Relaxed structures: R-3c IrF3(10-11) on I41/a HfGeO4(001)

2 cells of IrF3(10-11) on 2 of HfGeO4(001), with [1-210] along [100]; the film is strained by +2.0% and −0.9% in the plane and −0.6% along its normal. The learned potential PET-MAD placed the film on the substrate, for up to three pairs of terminations. DFT then relaxed up to 6 Å on each side of the interface, with the rest of the substrate held and the rest of the film rigid, and the same atoms of each slab alone.

The interface (54 F, 14 Ge, 14 Hf, 18 Ir and 56 O atoms), relaxed in r2SCAN+rVV10:
156
Lattice="4.8456 0 0 0 9.6912 0 0 0 50.4" pbc="T T F"
O 1.048 1.24 6.698
O 3.796 3.604 6.699
O 1.048 6.085 6.698
O 3.796 8.45 6.699
Ge 0 4.843 7.418
Ge 0 9.689 7.418
Hf 2.422 2.421 7.674
Hf 2.422 7.267 7.674
O 3.603 0.878 8.368
O 1.244 3.966 8.367
O 3.603 5.724 8.368
O 1.244 8.812 8.367
O 1.32 1.579 9.39
O 3.525 3.266 9.39
O 1.32 6.425 9.39
O 3.525 8.111 9.39
Ge 0 2.422 10.206
Hf 2.423 4.844 10.202
Ge 0 7.268 10.206
Hf 2.423 9.69 10.202
O 4.005 1.115 11.057
O 0.842 3.731 11.057
O 4.005 5.961 11.057
O 0.842 8.576 11.057
O 1.584 1.122 11.971
O 3.261 3.724 11.971
O 1.584 5.968 11.971
O 3.261 8.569 11.971
Hf 0 0 12.835
Ge 2.423 2.423 12.835
Hf 0 4.846 12.835
Ge 2.423 7.268 12.835
O 3.724 1.584 13.698
O 1.122 3.261 13.698
O 3.724 6.43 13.698
O 1.122 8.107 13.698
O 1.122 0.839 14.584
O 3.724 4.007 14.584
O 1.122 5.684 14.584
O 3.724 8.853 14.584
Ge 2.423 0 15.448
Hf 0 2.423 15.448
Ge 2.423 4.846 15.448
Hf 0 7.268 15.448
O 3.261 1.301 16.311
O 1.584 3.545 16.311
O 3.261 6.147 16.311
O 1.584 8.39 16.311
O 0.839 1.301 17.198
O 4.007 3.545 17.198
O 0.839 6.147 17.198
O 4.007 8.39 17.198
Ge 0 0 18.061
Hf 2.423 2.423 18.061
Ge 0 4.846 18.061
Hf 2.423 7.268 18.061
O 3.555 0.835 18.942
O 1.304 4.005 18.909
O 3.544 5.684 18.909
O 1.299 8.855 18.924
O 3.552 3.261 19.814
O 1.302 6.434 19.796
O 3.536 8.104 19.838
O 1.297 1.561 19.864
Ge 4.838 2.423 20.697
Hf 2.428 4.855 20.665
Ge 0.012 7.268 20.668
Hf 2.421 9.673 20.711
O 0.902 3.7 21.504
O 4.026 5.948 21.487
O 0.809 8.598 21.521
O 3.949 1.179 21.613
O 3.373 3.711 22.439
O 1.55 6.016 22.39
O 3.291 8.501 22.521
O 1.594 1.026 22.572
Ge 2.587 2.342 23.209
Hf 0.035 4.934 23.236
Ge 2.421 7.21 23.425
Hf 0.017 9.498 23.38
O 1.356 3.359 24.029
O 3.556 6.142 24.119
O 3.847 1.575 24.239
O 1.123 8.083 24.159
F 0.711 5.513 25.166
F 3.677 8.817 25.245
F 1.458 0.707 25.28
Ir 0.374 2.45 25.474
F 1.903 3.202 26.48
Ir 2.79 0.08 26.823
F 2.433 5.805 26.817
F 4.331 1.33 26.893
Ir 0.865 4.796 27.028
F 1.262 8.475 27.134
F 3.921 3.822 27.472
F 4.682 6.371 27.71
F 2.096 1.339 28.246
F 3.736 8.968 28.416
F 1.34 4.141 28.833
Ir 0.521 7.847 28.897
Ir 3 2.999 29.056
F 4.625 1.89 29.307
F 2.173 6.773 29.304
F 3.831 4.549 29.997
F 1.309 9.307 30.038
F 2.176 2.316 30.714
F 4.599 7.162 30.714
Ir 0.537 1.201 31.006
Ir 2.959 6.046 31.006
F 3.735 0.099 31.297
F 1.312 4.944 31.297
F 4.557 2.735 32.009
F 2.134 7.58 32.009
F 1.315 0.532 32.727
F 3.738 5.377 32.727
Ir 0.538 4.268 33.016
Ir 2.961 9.114 33.016
F 2.188 3.164 33.307
F 4.611 8.01 33.307
F 3.794 0.956 34.015
F 1.371 5.802 34.015
F 4.599 3.6 34.733
F 2.176 8.445 34.733
Ir 2.959 2.484 35.025
Ir 0.537 7.33 35.025
F 1.312 1.382 35.316
F 3.735 6.228 35.316
F 2.134 4.018 36.028
F 4.557 8.864 36.028
F 3.738 1.815 36.746
F 1.315 6.661 36.746
Ir 0.538 0.706 37.035
Ir 2.961 5.551 37.035
F 4.611 4.447 37.326
F 2.188 9.293 37.326
F 3.813 7.086 38.017
F 1.36 2.204 38.07
F 2.141 4.822 38.719
F 4.637 0.041 38.765
Ir 0.477 3.728 39.035
Ir 3.01 8.61 39.066
F 1.401 7.472 39.403
F 3.666 2.687 39.513
F 4.498 5.309 39.898
F 2.239 0.445 40.081
F 1.1 2.998 40.788
F 3.868 7.92 40.758
Ir 0.579 6.695 41.055
Ir 2.853 2.163 41.324
F 2.151 5.439 41.403
F 4.329 1.107 41.708
F 1.384 8.007 42.14
Ir 3.358 4.105 42.34
F 4.453 5.862 42.577
F 1.965 1.344 42.731
F 4.548 3.429 43.583

The strained slab of R-3c IrF3(10-11) alone (54 F and 18 Ir atoms), relaxed in r2SCAN+rVV10:
72
Lattice="4.8456 0 0 0 9.6912 0 0 0 33.6" pbc="T T F"
F 2.245 3.22 7.183
F 4.797 4.173 7.962
F 2.194 0.908 8.427
Ir 1.015 2.505 8.366
F 3.959 8.372 8.825
F 2.248 5.389 9.232
F 4.674 1.273 9.492
Ir 0.755 4.408 9.78
Ir 3.168 0.005 9.92
F 1.621 8.471 10.232
F 3.84 3.652 10.3
F 0.075 6.173 10.792
F 2.224 1.426 11.047
F 4.01 8.843 11.534
F 1.565 4.143 11.614
Ir 0.782 7.703 11.89
Ir 3.122 2.938 11.982
F 2.435 6.625 12.22
F 4.745 1.78 12.255
F 1.56 9.236 12.947
F 4.029 4.429 12.955
F 2.38 2.203 13.655
F 4.802 7.048 13.655
Ir 0.74 1.087 13.947
Ir 3.163 5.932 13.947
F 1.515 4.83 14.238
F 3.938 9.676 14.238
F 4.76 2.621 14.95
F 2.337 7.466 14.95
F 1.518 0.418 15.668
F 3.941 5.263 15.668
Ir 0.742 4.154 15.957
Ir 3.164 9 15.957
F 2.391 3.05 16.248
F 4.814 7.896 16.248
F 3.997 0.842 16.956
F 1.574 5.688 16.956
F 4.802 3.486 17.674
F 2.38 8.332 17.674
Ir 3.163 2.37 17.966
Ir 0.74 7.216 17.966
F 1.515 1.268 18.257
F 3.938 6.114 18.257
F 2.337 3.904 18.969
F 4.76 8.75 18.969
F 3.941 1.701 19.687
F 1.518 6.547 19.687
Ir 0.742 0.592 19.976
Ir 3.164 5.438 19.976
F 4.814 4.333 20.267
F 2.391 9.179 20.267
F 1.563 2.09 21.011
F 4.017 6.972 20.958
F 2.345 4.708 21.66
F 4.841 9.618 21.706
Ir 0.68 3.615 21.977
Ir 3.214 8.496 22.007
F 1.605 7.358 22.344
F 3.869 2.573 22.454
F 4.701 5.195 22.839
F 2.442 0.331 23.022
F 1.304 2.884 23.73
F 4.072 7.806 23.699
Ir 0.783 6.581 23.996
Ir 3.056 2.049 24.265
F 2.354 5.325 24.344
F 4.532 0.993 24.649
F 1.588 7.893 25.081
Ir 3.561 3.991 25.281
F 4.656 5.748 25.518
F 2.168 1.23 25.672
F 4.752 3.315 26.524
